Relaxed surfaces of CuTa5Au4 (Cmmm)

Miller indices refer to the conventional cell with roughly a = 15.3 Å, b = 4.6 Å, c = 4.7 Å. A slab's termination, or an adsorbate's site, needn't be the most stable one. Unless it was free, the lattice is the bulk crystal's, which may come from another functional.

A (100) slab (8 Au, 2 Cu and 10 Ta atoms), relaxed in PBEsol:
20
Lattice="4.6875 0 0 0 4.6906 0 0 0 28.5943" pbc="T T F"
Au 2.344 0 7.442
Au 0 2.345 7.533
Ta 0 0 8.989
Ta 2.344 2.345 8.987
Ta 2.344 0 10.503
Cu 0 2.345 10.556
Ta 0 0 12.006
Ta 2.344 2.345 12.002
Au 2.344 0 13.548
Au 0 2.345 13.482
Au 2.344 2.345 15.047
Au 0 0 15.112
Ta 2.344 0 16.592
Ta 0 2.345 16.588
Cu 0 0 18.039
Ta 2.344 2.345 18.091
Ta 2.344 0 19.607
Ta 0 2.345 19.606
Au 0 0 21.061
Au 2.344 2.345 21.153

A (001) slab (12 Au, 3 Cu and 15 Ta atoms), relaxed in PBEsol with the first 10 atoms held:
30
Lattice="4.6906 0 0 -2.3453 7.6018 0 0 0 26.6188" pbc="T T F"
Ta 2.345 0 12.138
Ta 0 1.509 12.138
Au 2.345 3.046 12.138
Au 0 4.556 12.138
Ta 2.345 6.093 12.138
Cu 0 0 14.481
Ta 2.345 1.503 14.481
Au 0 2.98 14.481
Au 2.345 4.622 14.481
Ta 0 6.099 14.481
Au 2.345 3.041 7.31
Au 0 4.561 7.31
Ta 2.345 0 7.537
Ta 0 1.467 7.553
Ta 2.345 6.135 7.553
Ta 2.345 1.526 9.715
Ta 0 6.076 9.715
Au 0 2.995 9.811
Au 2.345 4.607 9.811
Cu 0 0 9.885
Ta 2.345 0 16.801
Au 2.345 3.065 16.806
Au 0 4.537 16.806
Ta 0 1.534 16.882
Ta 2.345 6.068 16.882
Cu 0 0 19.093
Ta 2.345 1.436 19.053
Ta 0 6.165 19.053
Au 0 2.923 19.25
Au 2.345 4.679 19.25
